Relaxed crystal structures

Sr2PrSbO6 (P21/c), relaxed in HSE06:
{"group": "P2_1/c", "cell": {"a": 5.886, "b": 6.017, "c": 10.221, "beta": 124.73}, "sites": [["Sr", "4e", 0.2613, 0.0428, 0.7495], ["Pr", "2a", 0, 0, 0], ["Sb", "2d", 0.5, 0, 0.5], ["O", "4e", 0.1804, 0.0347, 0.2733], ["O", "4e", 0.2749, 0.687, 0.0461], ["O", "4e", 0.3722, 0.2286, 0.0538]]}

Ca2ScSbO6 (P21/c), relaxed in HSE06:
{"group": "P2_1/c", "cell": {"a": 5.488, "b": 5.635, "c": 9.576, "beta": 124.95}, "sites": [["Ca", "4e", 0.2621, 0.0487, 0.7497], ["Sc", "2a", 0, 0, 0], ["Sb", "2d", 0.5, 0, 0.5], ["O", "4e", 0.1629, 0.0329, 0.2578], ["O", "4e", 0.2587, 0.6977, 0.0484], ["O", "4e", 0.3573, 0.2121, 0.0515]]}

Ba2NdSbO6 (R-3), relaxed in HSE06:
{"group": "R-3", "cell": {"a": 6.073, "c": 14.757}, "sites": [["Ba", "6c", 0, 0, 0.2512], ["Nd", "3a", 0, 0, 0], ["Sb", "3b", 0, 0, 0.5], ["O", "18f", 0.0279, 0.4702, 0.2442]]}

RbSbB2O6 (Pmn21), relaxed in HSE06:
{"group": "Pmn2_1", "cell": {"a": 7.384, "b": 3.837, "c": 9.504}, "sites": [["Rb", "2a", 0, 0.0536, 0], ["Sb", "2a", 0, 0.3928, 0.4004], ["B", "4b", 0.1691, 0.5136, 0.682], ["O", "2a", 0, 0.5346, 0.7465], ["O", "2a", 0, 0.8933, 0.4011], ["O", "4b", 0.1848, 0.3747, 0.2534], ["O", "4b", 0.1912, 0.4003, 0.5473]]}

Pb2YSbO6 (C2/c), relaxed in HSE06:
{"group": "C2/c", "cell": {"a": 10.239, "b": 5.873, "c": 10.157, "beta": 108.72}, "sites": [["Pb", "8f", 0.1336, 0.2055, 0.6292], ["Y", "4e", 0, 0.2563, 0.25], ["Sb", "4c", 0.25, 0.25, 0], ["O", "8f", 0.1027, 0.2046, 0.087], ["O", "8f", 0.1477, 0.036, 0.8511], ["O", "8f", 0.1567, 0.4881, 0.3833]]}
